Relaxed structures: Cmce Bi2TeO6(010) on Fm-3m MgS(100)

1 cell of Bi2TeO6(010) on 2 of MgS(100), with [001] along [001]; the film is strained by −3.4% and −3.6% in the plane and +3.0% along its normal. The learned potential PET-MAD placed the film on the substrate, for up to three pairs of terminations. DFT then relaxed up to 6 Å on each side of the interface, with the rest of the substrate held and the rest of the film rigid, and the same atoms of each slab alone.

The interface (12 Bi, 14 Mg, 36 O, 14 S and 6 Te atoms), relaxed in r2SCAN+rVV10:
82
Lattice="3.6629 3.6629 0 -3.6629 3.6629 0 0 0 56" pbc="T T F"
S -1.833 5.491 6.643
S 1.83 5.491 6.643
Mg -0.003 3.662 6.827
Mg 3.66 3.662 6.827
Mg 1.831 1.831 9.255
S -0.001 3.66 9.334
Mg 1.831 5.494 9.255
S -0.001 7.323 9.334
Mg 0 0 11.898
S -1.831 1.832 11.898
S 1.831 1.831 11.898
Mg 0 3.663 11.898
S 0 0 14.488
Mg -1.831 1.831 14.488
Mg 1.831 1.831 14.488
S 0 3.663 14.488
Mg 0 0 17.079
S -1.831 1.831 17.079
S 1.831 1.831 17.079
Mg 0 3.663 17.079
Mg 1.809 1.809 19.664
Mg -1.807 1.857 19.663
S 3.64 3.644 19.679
S 0.022 3.689 19.679
S 1.718 1.765 22.262
S -1.76 1.949 22.26
Mg 3.579 3.592 22.306
Mg 0.076 3.753 22.309
O 3.199 3.406 24.285
O 0.264 4.135 24.288
Bi 2.025 5.047 25.076
Bi -1.375 5.311 25.08
O 1.355 3.315 26.515
O 0.363 5.996 26.516
O 0.326 1.111 27.707
O -1.088 3.361 27.687
Te 0.743 2.97 28.257
Te 0.719 6.602 28.257
O 1.174 4.793 28.764
O -1.109 6.182 28.777
O 0.365 2.746 30.087
O -2.68 3.286 30.087
Bi -1.087 1.14 31.189
Bi -1.108 4.771 31.174
O 0.743 1.125 32.418
O -1.118 2.973 32.437
O 0.72 4.795 32.543
O 2.546 2.96 32.575
Bi 0.714 2.984 33.812
Bi 0.701 6.607 33.809
O 2.282 4.439 34.933
O -0.74 5.018 34.927
O 0.725 1.531 36.299
O -1.584 2.956 36.396
Te -1.105 1.128 36.756
Te -1.111 4.791 36.754
O -0.617 6.627 37.091
O 0.711 4.379 37.186
O -0.849 1.454 38.583
O -1.467 4.578 38.583
Bi 0.723 2.94 39.669
Bi -2.919 2.972 39.684
O 0.714 1.141 40.933
O -1.089 2.957 40.913
O 2.552 2.964 41.038
O 0.714 4.792 41.071
Bi -1.117 4.815 42.307
Bi 2.532 4.775 42.305
O 1.091 3.186 43.423
O 0.45 6.27 43.429
O 0.245 1.125 44.746
O -1.114 3.424 44.732
Te -2.947 2.975 45.261
Te 0.7 2.954 45.257
O 1.151 4.807 45.804
O -1.134 6.186 45.823
O 0.114 2.639 47.027
O -2.619 3.555 47.03
Bi -0.708 1.042 48.416
Bi -1.016 4.396 48.404
O 1.028 1.604 49.357
O -1.569 2.668 49.36

The strained slab of Cmce Bi2TeO6(010) alone (12 Bi, 36 O and 6 Te atoms), relaxed in r2SCAN+rVV10:
54
Lattice="3.6629 3.6629 0 -3.6629 3.6629 0 0 0 38.4" pbc="T T F"
O 2.99 3.282 6.605
O 0.412 4.365 6.608
Bi 2.138 4.908 7.554
Bi -1.217 5.219 7.551
O 1.305 3.3 8.94
O 0.389 6.059 8.94
O 0.3 1.128 10.182
O -1.094 3.397 10.161
Te -2.946 2.958 10.708
Te 0.735 2.984 10.708
O 1.178 4.81 11.197
O -1.115 6.19 11.211
O 0.356 2.763 12.541
O -2.689 3.302 12.541
Bi -1.096 1.157 13.643
Bi -1.117 4.787 13.627
O 0.734 1.141 14.872
O -1.127 2.989 14.891
O 2.537 2.976 15.029
O 0.711 4.811 14.997
Bi 0.705 3 16.265
Bi 0.692 6.623 16.263
O 2.273 4.455 17.387
O -0.749 5.034 17.381
O 0.716 1.548 18.753
O -1.593 2.973 18.849
Te -1.114 1.145 19.21
Te -1.12 4.807 19.208
O -0.626 6.643 19.544
O 0.702 4.395 19.639
O -0.858 1.47 21.037
O -1.476 4.594 21.037
Bi -2.928 2.988 22.138
Bi 0.715 2.956 22.123
O 0.705 1.158 23.387
O -1.098 2.973 23.367
O 2.543 2.98 23.492
O 0.706 4.808 23.524
Bi -1.126 4.832 24.761
Bi 2.523 4.792 24.759
O 1.083 3.203 25.877
O 0.441 6.286 25.882
O 0.236 1.142 27.2
O -1.123 3.44 27.186
Te -2.956 2.992 27.715
Te 0.692 2.97 27.711
O 2.52 2.54 28.277
O 1.143 4.823 28.257
O 0.105 2.655 29.48
O -2.627 3.572 29.484
Bi -0.717 1.058 30.87
Bi -1.025 4.413 30.857
O 1.019 1.621 31.811
O -1.578 2.685 31.814
